Relaxed surfaces of TiSi2 (Cmcm)

Miller indices refer to the conventional cell with roughly a = 3.5 Å, b = 13.5 Å, c = 3.6 Å. A slab's termination, or an adsorbate's site, needn't be the most stable one. Unless it was free, the lattice is the bulk crystal's, which may come from another functional.

A (131) slab with N added as an adsorbate (NSi16Ti8), relaxed in RPBE with the first 12 atoms held:
25
Lattice="5.0685 0 0 -1.2989 7.8231 0 0 0 21.6692" pbc="T T F"
Si 3.12 2.916 5.945
Si 4.451 0.929 6.199
Si -0.652 5.741 6.216
Si 1.877 5.762 6.214
Ti 1.931 0.353 6.272
Ti 0.604 3.363 6.488
Si 0.619 1.544 8.289
Si 1.889 4.542 8.448
Ti 3.144 6.933 8.362
Si -0.639 4.554 8.471
Ti 3.18 2.149 8.555
Si 0.614 7.346 8.64
Si 3.181 0.451 10.515
Ti 0.601 5.656 10.616
Si 1.896 3.276 10.705
Si 4.418 3.251 10.724
Si 3.165 6.262 10.809
Ti 0.664 0.914 10.862
Ti 3.144 4.561 12.64
Si -0.682 6.877 12.863
Ti 1.823 7.501 12.927
Si 1.875 2.257 13.044
Si 4.496 2.41 13.189
Si 0.639 4.972 13.291
N 3.217 1.346 13.891

A (131) slab with N added as an adsorbate (NSi16Ti8), relaxed in RPBE with the first 12 atoms held:
25
Lattice="5.0685 0 0 -1.2989 7.8231 0 0 0 21.6692" pbc="T T F"
Si 3.12 2.916 5.945
Si 4.451 0.929 6.199
Si -0.652 5.741 6.216
Si 1.877 5.762 6.214
Ti 1.931 0.353 6.272
Ti 0.604 3.363 6.488
Si 0.619 1.544 8.289
Si 1.889 4.542 8.448
Ti 3.144 6.933 8.362
Si -0.639 4.554 8.471
Ti 3.18 2.149 8.555
Si 0.614 7.346 8.64
Si 3.159 0.485 10.543
Ti 0.588 5.673 10.621
Si 1.857 3.284 10.7
Si 4.393 3.252 10.654
Ti 0.641 0.908 10.846
Si 3.142 6.304 10.891
Ti 3.188 4.443 12.677
Si 1.975 2.043 12.877
Ti 1.859 7.491 12.95
Si -0.658 6.903 12.979
Si 4.535 2.046 13.189
Si 0.725 4.866 13.307
N -0.514 3.716 13.88

A (131) slab with N added as an adsorbate (NSi16Ti8), relaxed in RPBE with the first 12 atoms held:
25
Lattice="5.0685 0 0 -1.2989 7.8231 0 0 0 21.6692" pbc="T T F"
Si 3.12 2.916 5.945
Si 4.451 0.929 6.199
Si -0.652 5.741 6.216
Si 1.877 5.762 6.214
Ti 1.931 0.353 6.272
Ti 0.604 3.363 6.488
Si 0.619 1.544 8.289
Si 1.889 4.542 8.448
Ti 3.144 6.933 8.362
Si -0.639 4.554 8.471
Ti 3.18 2.149 8.555
Si 0.614 7.346 8.64
Si 3.152 0.446 10.541
Ti 0.607 5.683 10.604
Ti 0.624 0.917 10.745
Si 4.41 3.267 10.716
Si 1.878 3.274 10.751
Si 3.171 6.263 10.9
Ti 3.082 4.505 12.823
Si -0.633 7.157 12.853
Si 1.883 1.961 12.983
Si 4.454 2.054 13
Ti 1.899 7.349 12.998
Si 0.454 4.985 13.252
N 1.923 5.504 14.009
